Relaxed crystal structures

Ni5SnSe2 (I4/mmm), relaxed in r2SCAN:
{"group": "I4/mmm", "cell": {"a": 3.684, "c": 18.62}, "sites": [["Ni", "2a", 0, 0, 0], ["Ni", "8g", 0, 0.5, 0.0994], ["Sn", "2b", 0, 0, 0.5], ["Se", "4e", 0, 0, 0.1751]]}

Ni5SnSe2 (I4/mmm), relaxed in PBEsol:
{"group": "I4/mmm", "cell": {"a": 3.652, "c": 17.995}, "sites": [["Ni", "2a", 0, 0, 0], ["Ni", "8g", 0, 0.5, 0.1032], ["Sn", "2b", 0, 0, 0.5], ["Se", "4e", 0, 0, 0.1817]]}

La4Sn2Sb (I-42d), relaxed in r2SCAN:
{"group": "I-42d", "cell": {"a": 9.813, "c": 9.794}, "sites": [["La", "16e", 0.0708, 0.1807, 0.3061], ["Sn", "8d", 0.3741, 0.25, 0.125], ["Sb", "4a", 0, 0, 0]]}

Sr4GaSn3 (Amm2), relaxed in r2SCAN:
{"group": "Amm2", "cell": {"a": 9.024, "b": 5.019, "c": 11.993}, "sites": [["Sr", "2a", 0, 0, 0], ["Sr", "2b", 0.5, 0, -0.0068], ["Sr", "4c", 0.2444, 0, 0.7236], ["Ga", "2a", 0, 0, 0.2845], ["Sn", "2b", 0.5, 0, 0.2816], ["Sn", "4c", 0.2414, 0, 0.4324]]}
